Relaxed structures from a DFT study of these cases:
- Ge on Ga's site with added H near the interface of amorphous HfO2 on amorphous InGa3Zn2O8
- Ge on Ga's site near the interface of amorphous HfO2 on amorphous InGa3Zn2O8

They can include metastable forms and reference structures, such as a clean host or a free molecule. Learned potentials proposed many of the starting structures, and made any amorphous part.

A periodic cell (Ga29GeHHf40In10O160Zn20, charge +2), relaxed in r2SCAN:
261
Lattice="11 0 0 0 11 0 0 0 25.96" pbc="T T T"
Ga 0.87 4.853 0.205
O 0.58 1.304 0.343
Ga 1.816 9.332 0.549
O 4.301 10.971 0.65
O 4.508 5.733 0.726
O 0.593 7.987 0.791
O 3.462 8.45 0.915
Zn 4.756 1.878 0.968
O 10.266 5.828 0.955
In 9.687 2.449 1.057
O 7.684 9.96 1.339
Zn 7.258 0.844 1.733
O 1.82 5.507 1.699
O 7.168 5.859 1.687
Zn 7.079 7.96 1.775
In 9.768 9.833 1.829
O 0.999 10.348 1.912
Ga 1.354 1.291 2.088
O 3.116 2.014 2.12
O 6.212 2.599 2.133
Zn 5.717 4.559 2.073
Ga 4.517 9.753 2.087
Ga 0.484 6.769 2.288
O 9.043 7.793 2.315
O 0.562 3.033 2.352
In 3.453 6.767 2.442
O 9.315 0.883 2.465
Ga 8.873 5.624 2.513
O 8.901 3.736 2.553
Zn 2.589 3.822 2.669
O 5.257 8.059 2.848
O 5.748 0.043 2.991
O 1.669 7.859 3.18
O 4.231 4.849 3.338
O 3.32 10.158 3.44
Zn 3.987 0.998 3.637
Zn 7.566 2.857 3.599
O 10.537 5.803 3.576
Ga 1.481 9.678 3.701
Ga 0.112 4.061 3.857
O 1.147 0.762 4.03
O 10.27 9.653 3.996
O 8.077 6.112 4.24
In 10.053 0.795 4.496
O 1.845 4.317 4.525
In 9.034 7.963 4.48
Ga 6.699 10.623 4.485
Ga 5.462 7.792 4.703
O 3.515 6.904 4.759
O 7.071 8.866 4.758
O 7.982 0.945 4.932
O 10.21 2.945 5.017
O 6.589 3.598 5.034
O 3.601 2.079 5.149
Ga 3.466 5.033 5.075
Ga 7.236 5.207 5.555
O 1.633 9.377 5.563
O 5.818 6.338 5.787
Zn 5.173 2.629 5.929
O 5.79 0.296 5.952
In 1.865 1.273 5.976
Ga 2.748 8.03 5.992
O 4.542 8.684 6.276
O 9.752 7.878 6.448
O 10.81 0.316 6.546
Zn 0.019 9.309 6.623
Ga 7.488 1.107 6.773
Ga 10.372 3.359 6.8
O 3.516 4.772 6.921
O 8.219 5.092 7.131
O 10.841 5.109 7.138
Ga 4.683 10.36 7.063
O 1.031 2.668 7.3
O 3.007 0.084 7.356
Zn 1.683 5.344 7.443
Zn 5.519 7.253 7.433
O 9.05 2.222 7.518
O 6.28 2.344 7.466
Ga 9.517 6.395 7.469
O 1.982 7.351 7.519
O 8.283 10.692 7.756
Ga 9.91 0.556 8.213
O 7.249 7.571 8.29
In 7.665 3.624 8.633
O 0.305 9.813 8.647
O 5.705 10.257 8.567
Ga 4.173 4.735 8.775
Ga 7.39 9.349 8.758
Ga 2.112 10.405 8.828
Zn 1.715 2.683 9.016
O 4.458 6.749 8.961
Zn 5.402 1.611 9.081
O 3.742 2.92 9.098
O 6.005 4.742 9.257
O 9.975 6.872 9.28
Ga 2.676 7.373 9.287
O 2.363 5.438 9.503
O 3.293 9.173 9.479
O 9.431 4.028 9.777
O 1.872 0.819 9.933
O 7.099 2.086 9.9
Ga 10.653 8.667 10.009
O 9.886 0.963 10.054
In 6.387 6.638 10.093
O 8.871 9.256 10.112
Ge 9.651 5.593 10.467
O 1.24 7.78 10.549
O 6.396 8.833 10.517
Ga 4.771 9.862 10.477
O 4.737 0.672 10.591
O 1.273 3.191 10.831
Ga 8.263 1.295 10.941
Zn 0.471 0.398 11.134
In 3.344 2.075 11.112
Ga 1.938 4.944 11.296
O 8.142 5.926 11.341
O 10.951 5.328 11.632
Ga 7.817 9.326 11.619
O 3.588 4.097 11.679
O 0.02 9.585 11.813
O 5.408 6.505 11.916
In 10.556 3.027 12.097
O 7.549 0.037 12.179
O 4.436 9.35 12.241
O 8.569 2.391 12.386
Ga 1.143 8.075 12.438
Zn 7.859 4.293 12.578
Ga 4.89 4.928 12.573
O 2.055 6.322 12.745
H 7.962 7.282 12.667
O 3.077 1.145 12.916
O 0.237 1.178 12.932
Zn 5.604 8.061 13.039
O 7.695 8.155 13.029
O 6.17 3.812 13.262
O 10.636 7.468 13.435
Zn 10.347 10.439 13.434
O 1.106 3.696 13.491
Zn 3.447 10.306 13.486
O 9.459 4.425 13.718
Hf 0.183 5.539 13.857
O 2.167 8.667 13.957
Hf 7.33 0.977 14.115
Hf 1.863 1.989 14.217
O 4.233 5.281 14.312
Hf 3.138 6.935 14.633
O 8.799 10.786 14.613
O 4.948 7.914 14.843
O 5.671 1.905 15.024
Zn 9.654 7.884 15.025
O 0.163 10.357 15.169
O 6.162 10.513 15.171
O 8.539 2.211 15.293
Hf 5.276 3.851 15.28
O 1.603 5.754 15.298
O 2.958 10.96 15.301
O 3.149 2.936 15.511
O 7.036 4.952 15.709
O 10.06 5.919 15.653
Hf 8.906 4.195 15.805
O 0.7 1.798 15.869
Hf 9.928 0.807 16.084
O 8.089 8.082 16.067
Hf 1.619 9.471 16.127
Hf 4.688 0.571 16.318
Hf 6.17 8.733 16.307
O 2.689 7.675 16.544
O 10.932 8.088 16.713
O 10.972 4.012 16.959
Hf 0.662 6.168 17.078
Hf 1.86 2.974 17.213
O 5.258 3.985 17.267
O 4.639 9.716 17.298
O 5.486 7.171 17.536
O 9.84 10.395 17.549
O 6.005 1.109 17.742
O 8.42 4.279 17.735
O 3.497 1.743 17.858
O 9.578 1.851 17.85
Hf 6.751 5.529 17.9
Hf 8.978 8.522 17.895
O 2.042 10.173 17.868
O 2.158 4.841 17.995
O 7.216 9.539 18.074
Hf 3.67 8.026 18.401
O 1.048 1.8 18.687
O 8.162 6.803 18.695
Hf 5.26 2.759 18.912
Hf 10.09 3.633 18.873
O 10.735 5.736 18.869
O 1.676 7.518 18.983
Hf 10.181 0.473 19.237
Hf 6.565 0.016 19.42
Hf 2.687 0.475 19.367
O 6.135 4.657 19.575
O 3.862 6.392 19.632
O 10.114 8.375 19.578
O 6.982 2.072 19.855
Hf 1.8 5.623 19.93
O 4.666 0.929 20.036
O 3.497 9.413 19.956
O 8.872 4.49 20.241
O 0.826 10.716 20.183
O 8.49 10.784 20.151
O 0.742 3.924 20.319
O 9.88 2.086 20.467
O 4.129 3.425 20.459
Hf 9.454 6.445 20.457
Hf 0.895 8.726 20.547
O 6.232 9.807 21.056
O 2.361 1.584 21.154
Hf 4.742 5.306 21.229
Hf 7.621 3.302 21.322
O 0.407 6.744 21.272
O 8.085 7.675 21.329
Hf 0.569 2.327 21.545
O 2.677 5.601 21.748
Hf 4.409 9.041 21.855
Hf 8.199 9.61 21.875
O 5.323 7.185 21.995
O 10.338 9.443 21.973
Hf 4.19 2.01 22.061
O 6.628 4.899 22.067
O 2.321 8.423 22.062
O 9.137 5.674 22.439
O 6.211 2.145 22.504
O 4.192 10.951 22.516
O 4.23 3.981 22.925
O 8.685 2.835 22.971
Hf 7.269 6.671 22.96
O 0.471 3.499 23.139
Hf 1.654 6.762 23.092
O 0.456 0.946 23.225
O 7.302 8.683 23.538
O 8.741 10.761 23.523
Hf 10.736 10.16 23.794
Hf 9.64 4.404 23.921
O 3.175 1.709 24.04
O 0.367 8.197 23.975
O 4.293 8.905 23.998
Hf 7.095 2.186 24.408
O 3.121 6.363 24.401
O 0.333 5.788 24.515
O 5.815 5.969 24.476
O 6.069 0.291 24.648
Hf 3.926 10.841 24.555
Hf 1.263 2.197 24.669
O 8.537 6.455 24.712
Hf 4.141 4.486 24.821
O 1.912 10.269 24.944
O 8.062 3.859 25.155
Hf 7.523 9.986 25.176
O 5.425 2.998 25.402
Hf 10.21 7.352 25.404
Hf 4.661 7.458 25.361
O 10.688 3.5 25.533
O 2.335 3.823 25.496
O 9.637 9.402 25.54
Zn 7.205 5.442 25.804
O 8.184 1.217 25.875
O 6.304 8.402 25.956

A periodic cell (Ga29GeHHf40In10O160Zn20, charge +2), relaxed in r2SCAN:
261
Lattice="11 0 0 0 11 0 0 0 25.96" pbc="T T T"
Ga 0.869 4.857 0.192
O 0.569 1.299 0.334
Ga 1.811 9.331 0.537
O 4.5 5.732 0.73
O 4.284 10.965 0.651
O 0.567 8.005 0.807
Zn 4.749 1.873 0.949
O 3.45 8.443 0.916
In 9.692 2.442 1.048
O 10.263 5.829 0.953
O 7.679 9.954 1.335
Zn 7.253 0.836 1.715
O 1.812 5.502 1.694
O 7.158 5.841 1.685
Zn 7.063 7.946 1.759
In 9.767 9.826 1.805
O 1.008 10.349 1.907
Zn 5.691 4.551 2.045
Ga 1.353 1.282 2.076
O 3.113 2.007 2.112
O 6.209 2.594 2.108
Ga 4.507 9.744 2.081
Ga 0.482 6.762 2.287
O 9.018 7.777 2.298
O 0.56 3.018 2.352
In 3.448 6.754 2.439
O 9.305 0.877 2.459
Ga 8.872 5.625 2.496
O 8.925 3.734 2.559
Zn 2.571 3.813 2.66
O 5.246 8.045 2.85
O 5.743 0.039 2.977
O 1.672 7.847 3.181
O 4.216 4.831 3.337
O 3.324 10.144 3.45
Zn 3.975 0.992 3.625
Zn 7.555 2.864 3.551
O 10.533 5.797 3.578
Ga 1.48 9.667 3.693
Ga 0.088 4.044 3.852
O 1.145 0.743 4.027
O 10.271 9.631 3.963
O 8.073 6.097 4.236
In 9.014 7.965 4.447
In 10.048 0.768 4.479
O 1.826 4.286 4.526
Ga 6.699 10.607 4.461
Ga 5.449 7.775 4.702
O 3.498 6.873 4.769
O 7.056 8.85 4.763
O 7.995 0.884 4.957
O 10.223 2.908 5.024
O 6.562 3.553 4.995
O 3.584 2.068 5.145
Ga 3.444 4.998 5.072
Ga 7.195 5.165 5.505
O 1.626 9.358 5.558
O 5.806 6.316 5.781
O 5.778 0.286 5.919
Zn 5.183 2.554 5.913
In 1.844 1.261 5.965
Ga 2.73 8.006 5.987
O 4.528 8.656 6.277
O 9.753 7.847 6.412
O 10.771 0.264 6.521
Zn 0.023 9.279 6.628
Ga 7.503 1.061 6.787
Ga 10.376 3.291 6.811
O 3.495 4.767 6.93
Ga 4.66 10.351 7.005
O 8.206 5.018 7.058
O 10.872 5.051 7.089
O 3.003 0.082 7.333
Ga 9.522 6.286 7.283
O 0.998 2.57 7.365
Zn 5.471 7.191 7.435
O 9.047 2.159 7.516
O 6.282 2.303 7.458
Zn 1.689 5.356 7.464
O 1.959 7.364 7.536
O 8.273 10.651 7.837
Ga 9.936 0.531 8.217
O 7.17 7.596 8.313
O 5.632 10.332 8.54
In 7.641 3.592 8.618
O 0.37 9.894 8.644
Ga 4.164 4.717 8.773
Ga 7.259 9.376 8.757
Ga 2.186 10.446 8.847
O 4.414 6.734 8.98
Zn 5.439 1.513 9.083
Zn 1.728 2.696 9.064
O 3.758 2.907 9.123
O 6.003 4.758 9.191
O 9.753 6.723 9.161
Ga 2.64 7.378 9.313
O 2.311 5.431 9.516
H 9.203 7.523 9.465
O 9.504 3.918 9.634
O 3.293 9.175 9.566
O 7.149 2.017 9.864
O 1.964 0.845 9.965
O 9.919 0.799 10.088
In 6.345 6.637 10.117
O 8.991 8.904 10.191
Ga 10.825 9.043 10.203
Ge 9.597 5.431 10.431
O 1.165 7.796 10.546
O 6.452 8.929 10.503
Ga 4.763 9.864 10.598
O 4.82 0.676 10.688
O 1.234 3.159 10.887
Ga 8.309 1.268 10.951
In 3.429 2.097 11.148
Zn 0.604 0.635 11.248
O 8.066 5.757 11.209
Ga 1.9 4.92 11.318
O 10.902 5.324 11.598
O 3.575 4.121 11.686
Ga 7.887 9.205 11.697
O 5.336 6.577 11.909
O 0.226 9.746 11.909
In 10.513 3.086 12.236
O 7.713 10.979 12.189
O 4.473 9.33 12.334
O 8.524 2.419 12.372
Ga 1.169 8.077 12.469
Zn 7.811 4.317 12.604
Ga 4.849 4.999 12.588
O 2.027 6.333 12.729
O 2.973 1.106 12.888
O 0.17 1.256 13.033
Zn 5.718 8.064 13.141
O 7.668 8.172 13.129
O 6.117 3.859 13.245
O 10.607 7.515 13.386
O 1.119 3.757 13.533
Zn 3.453 10.302 13.548
Zn 10.36 10.462 13.495
O 9.453 4.457 13.706
Hf 0.172 5.616 13.875
O 2.161 8.666 13.998
Hf 7.369 0.937 14.131
Hf 1.873 2.03 14.247
O 4.22 5.308 14.336
Zn 9.01 7.727 14.476
Hf 3.168 6.983 14.682
O 8.822 10.758 14.694
O 4.958 7.939 14.913
O 5.707 1.921 14.999
O 0.245 10.473 15.184
O 6.174 10.527 15.196
O 8.574 2.221 15.273
Hf 5.293 3.868 15.273
O 1.595 5.814 15.302
O 2.999 10.962 15.341
O 3.188 2.948 15.516
O 10.025 5.971 15.621
O 7.056 4.965 15.695
Hf 8.928 4.209 15.82
O 0.722 1.874 15.894
Hf 9.962 0.844 16.108
O 8.055 8.006 16.075
Hf 1.567 9.45 16.179
Hf 4.708 0.607 16.32
Hf 6.191 8.772 16.376
O 2.734 7.702 16.576
O 10.993 8.112 16.804
O 10.952 4.048 16.958
Hf 0.631 6.186 17.065
Hf 1.882 3.003 17.236
O 5.273 4.019 17.261
O 4.704 9.79 17.408
O 5.496 7.216 17.591
O 9.912 10.415 17.555
O 6.043 1.17 17.728
O 8.417 4.289 17.74
Hf 9.089 8.504 17.807
O 3.514 1.776 17.863
O 9.582 1.867 17.87
Hf 6.769 5.569 17.898
O 2.078 10.169 17.893
O 2.149 4.876 17.991
O 7.32 9.585 18.034
Hf 3.675 8.068 18.431
O 1.065 1.831 18.694
O 8.202 6.829 18.674
Hf 5.284 2.789 18.905
Hf 10.093 3.657 18.885
O 10.742 5.762 18.879
O 1.691 7.556 19.022
Hf 10.169 0.48 19.26
Hf 6.574 0.023 19.379
Hf 2.704 0.494 19.367
O 6.143 4.696 19.568
O 3.861 6.413 19.643
O 10.114 8.409 19.581
O 6.99 2.092 19.862
Hf 1.8 5.656 19.93
O 4.681 0.945 20.024
O 3.479 9.444 19.997
O 8.875 4.518 20.244
O 0.826 10.753 20.197
O 8.478 10.823 20.169
O 0.75 3.947 20.322
Hf 9.453 6.479 20.45
O 9.887 2.114 20.474
O 4.147 3.44 20.456
Hf 0.9 8.756 20.554
O 6.226 9.804 21.017
O 2.38 1.597 21.159
Hf 4.742 5.32 21.223
Hf 7.633 3.314 21.322
O 0.403 6.769 21.28
O 8.076 7.687 21.331
Hf 0.586 2.342 21.535
O 2.676 5.615 21.751
Hf 4.415 9.055 21.859
Hf 8.181 9.623 21.863
O 5.321 7.194 22.003
O 10.323 9.461 21.974
Hf 4.207 2.02 22.052
O 6.628 4.907 22.066
O 2.318 8.442 22.082
O 9.134 5.689 22.448
O 6.223 2.155 22.51
O 4.218 10.964 22.522
O 4.229 3.985 22.92
O 8.694 2.837 22.972
Hf 7.262 6.681 22.958
O 0.477 3.505 23.137
Hf 1.65 6.779 23.086
O 0.453 0.953 23.218
O 7.27 8.702 23.526
O 8.723 10.77 23.522
Hf 10.721 10.173 23.789
Hf 9.647 4.406 23.909
O 3.174 1.717 24.04
O 0.358 8.21 23.979
O 4.283 8.914 24.005
Hf 7.101 2.195 24.406
O 3.11 6.364 24.407
O 0.327 5.798 24.515
O 5.803 5.971 24.476
Hf 3.921 10.85 24.553
O 6.064 0.306 24.667
Hf 1.261 2.197 24.662
O 8.518 6.49 24.72
Hf 4.135 4.487 24.811
O 1.908 10.277 24.94
O 8.066 3.872 25.146
Hf 7.511 9.986 25.167
O 5.426 3.008 25.399
Hf 10.202 7.357 25.401
Hf 4.647 7.459 25.354
O 10.689 3.504 25.529
O 2.333 3.823 25.496
O 9.626 9.41 25.536
Zn 7.198 5.447 25.795
O 8.191 1.225 25.875
O 6.29 8.403 25.956

A periodic cell (Ga29GeHHf40In10O160Zn20, charge +2), relaxed in r2SCAN:
261
Lattice="11 0 0 0 11 0 0 0 25.96" pbc="T T T"
Ga 0.86 4.908 0.162
O 0.603 1.421 0.47
Ga 1.804 9.394 0.561
O 4.333 10.958 0.64
O 4.512 5.743 0.767
O 0.492 8.123 0.843
O 10.274 5.868 0.94
O 3.423 8.468 0.91
Zn 4.82 1.853 0.955
In 9.677 2.44 1.031
O 7.712 9.966 1.326
O 1.825 5.609 1.63
Zn 7.286 0.844 1.721
O 7.189 5.851 1.717
Zn 7.11 7.969 1.753
In 9.797 9.827 1.834
O 1.04 10.404 1.95
O 3.197 1.975 2.117
O 6.246 2.625 2.101
Zn 5.709 4.566 2.071
Ga 4.513 9.79 2.098
Ga 1.41 1.327 2.188
Zn 2.683 3.861 2.289
Ga 0.475 6.83 2.27
O 9.055 7.792 2.337
In 3.449 6.816 2.442
O 9.355 0.887 2.466
O 0.818 3.153 2.548
O 8.935 3.705 2.527
Ga 8.914 5.587 2.525
O 5.276 8.104 2.79
O 5.763 0.081 2.985
O 1.671 7.887 3.197
O 4.104 4.786 3.31
O 3.344 10.168 3.489
Zn 7.572 2.858 3.589
O 10.601 5.816 3.56
Zn 4.031 1.029 3.713
Ga 1.478 9.706 3.73
Ga 0.273 4.152 4.002
O 10.291 9.667 4.011
O 1.155 0.767 4.093
O 8.197 6.034 4.28
In 10.065 0.825 4.513
In 9.071 7.942 4.483
Ga 6.745 10.651 4.456
Ga 5.504 7.87 4.634
O 3.597 6.93 4.695
O 7.127 8.893 4.687
O 8 0.987 4.922
O 10.273 2.993 5.041
O 6.541 3.574 5
O 1.725 4.75 5.099
Ga 3.573 5.069 5.097
O 3.564 2.074 5.211
Ga 7.226 5.155 5.522
O 1.611 9.351 5.593
O 5.909 6.413 5.653
O 5.822 0.257 5.937
Ga 2.821 8.068 5.913
In 1.853 1.27 6.059
Zn 5.018 2.902 6.101
O 4.592 8.694 6.227
O 9.746 7.86 6.46
O 10.804 0.321 6.604
Ga 7.415 1.126 6.748
Zn 1.233 5.63 6.744
Zn 10.982 9.316 6.655
Ga 10.305 3.396 6.842
O 4.075 4.561 6.811
Ga 4.704 10.355 7.039
O 7.931 5.127 7.241
O 0.977 2.718 7.315
O 10.505 5.169 7.257
Zn 5.708 7.237 7.334
O 3.008 0.004 7.38
O 2.123 7.195 7.401
O 8.981 2.249 7.498
O 6.216 2.323 7.491
Ga 9.137 6.537 7.589
O 8.247 10.709 7.748
Ga 9.831 0.635 8.205
O 7.417 7.574 8.273
O 5.669 10.14 8.564
In 7.592 3.576 8.707
Ga 4.217 4.67 8.743
O 0.344 9.677 8.664
O 4.615 6.72 8.789
Ga 7.393 9.374 8.805
Ga 2.111 10.332 8.853
Zn 1.704 2.757 9.005
Zn 5.377 1.516 9.079
O 3.718 2.876 9.115
Ga 2.844 7.24 9.156
O 9.892 6.904 9.359
O 5.952 4.625 9.501
O 3.217 9.037 9.565
O 2.588 5.467 9.71
O 7.116 1.904 9.835
O 9.412 3.956 9.816
O 1.854 0.796 9.885
O 9.89 0.95 10.045
Ga 10.546 8.709 10.04
In 6.36 6.584 10.15
O 8.811 9.346 10.195
Ge 9.583 5.549 10.469
O 1.144 7.643 10.536
O 6.383 8.75 10.51
Ga 4.741 9.744 10.53
O 4.683 0.555 10.555
H 0.811 6.73 10.584
O 1.268 3.186 10.821
Ga 8.255 1.216 10.971
Zn 0.485 0.437 11.128
In 3.324 1.974 11.096
O 8.067 5.832 11.305
Ga 2.036 4.834 11.439
O 10.953 5.391 11.575
Ga 7.741 9.245 11.728
O 0.109 9.572 11.786
O 3.584 3.901 11.9
O 5.246 6.499 11.901
In 10.513 3.048 12.052
O 7.495 0.012 12.208
O 4.436 9.278 12.297
O 8.541 2.374 12.366
Ga 1.119 8.092 12.54
Zn 7.856 4.285 12.585
Ga 4.907 4.892 12.588
O 2.037 6.343 12.759
O 2.984 1.04 12.898
O 0.195 1.211 12.899
Zn 5.654 7.984 13.114
O 7.61 8.183 13.146
O 6.195 3.818 13.303
O 1.117 3.745 13.407
O 10.577 7.472 13.411
Zn 10.383 10.45 13.435
Zn 3.475 10.258 13.551
O 9.481 4.397 13.696
Hf 0.157 5.567 13.863
O 2.139 8.648 14.022
Hf 7.33 0.935 14.137
Hf 1.859 2.041 14.168
O 4.254 5.285 14.339
Zn 8.976 7.723 14.456
O 8.833 10.762 14.62
Hf 3.161 6.93 14.673
O 4.933 7.928 14.908
O 5.662 1.893 15.016
O 0.246 10.444 15.139
O 6.182 10.507 15.214
O 8.546 2.199 15.288
Hf 5.296 3.848 15.291
O 1.596 5.742 15.295
O 3.019 10.881 15.357
O 3.155 2.934 15.478
O 10.027 5.928 15.62
O 7.058 4.951 15.729
O 0.7 1.87 15.812
Hf 8.926 4.179 15.821
Hf 9.958 0.817 16.069
O 8.053 7.972 16.071
Hf 1.557 9.421 16.166
Hf 4.693 0.571 16.325
Hf 6.189 8.741 16.364
O 2.717 7.662 16.572
O 10.988 8.075 16.795
O 10.953 4.015 16.957
Hf 0.632 6.153 17.052
Hf 1.873 2.979 17.188
O 5.258 4.012 17.276
O 4.723 9.757 17.436
O 9.928 10.387 17.52
O 5.501 7.187 17.587
O 6.039 1.157 17.725
O 3.51 1.754 17.837
O 9.589 1.842 17.847
O 8.43 4.263 17.752
Hf 9.094 8.479 17.795
Hf 6.777 5.543 17.903
O 2.086 10.13 17.89
O 2.148 4.836 17.987
O 7.332 9.565 18.015
Hf 3.676 8.049 18.42
O 1.069 1.798 18.652
O 8.209 6.806 18.677
Hf 5.272 2.765 18.903
Hf 10.104 3.629 18.884
O 10.755 5.735 18.881
O 1.697 7.528 19.023
Hf 10.172 0.458 19.232
Hf 6.569 -0.001 19.352
Hf 2.69 0.479 19.35
O 6.173 4.65 19.588
O 3.871 6.385 19.628
O 10.12 8.391 19.571
O 6.981 2.066 19.86
Hf 1.804 5.625 19.921
O 4.661 0.935 20.015
O 3.466 9.42 19.999
O 8.476 10.802 20.139
O 0.823 10.733 20.186
O 0.757 3.919 20.338
O 8.903 4.501 20.266
O 9.909 2.082 20.456
O 4.135 3.437 20.454
Hf 9.459 6.472 20.452
Hf 0.913 8.738 20.535
O 6.213 9.796 20.997
O 2.361 1.579 21.161
Hf 4.739 5.321 21.222
Hf 7.599 3.329 21.294
O 0.407 6.761 21.283
O 8.069 7.678 21.327
Hf 0.577 2.325 21.558
O 2.68 5.622 21.747
Hf 8.168 9.621 21.84
Hf 4.409 9.06 21.857
Hf 4.193 2.021 22.044
O 5.302 7.196 22.011
O 10.312 9.444 21.965
O 6.621 4.922 22.077
O 2.317 8.449 22.083
O 6.209 2.171 22.503
O 9.132 5.711 22.471
O 4.22 10.97 22.526
O 8.699 2.843 22.931
O 4.218 3.989 22.921
Hf 7.252 6.693 22.968
Hf 1.663 6.79 23.081
O 0.507 3.497 23.168
O 0.429 0.968 23.268
O 7.232 8.723 23.502
O 8.703 10.781 23.489
Hf 10.696 10.172 23.766
Hf 9.662 4.39 23.878
O 3.176 1.738 24.044
O 0.399 8.237 24
O 4.256 8.922 24.02
Hf 7.105 2.207 24.384
O 3.11 6.358 24.421
O 0.32 5.818 24.494
O 5.795 5.971 24.5
Hf 3.931 10.866 24.556
O 6.072 0.326 24.656
Hf 1.278 2.188 24.712
O 8.491 6.57 24.739
Hf 4.154 4.494 24.807
O 1.897 10.375 24.982
O 8.068 3.904 25.103
Hf 7.51 9.988 25.152
O 5.441 3.015 25.391
Hf 10.199 7.383 25.388
Hf 4.641 7.475 25.372
O 10.691 3.53 25.543
O 9.608 9.431 25.495
O 2.354 3.827 25.574
Zn 7.223 5.47 25.816
O 8.199 1.247 25.865
O 6.297 8.409 25.949
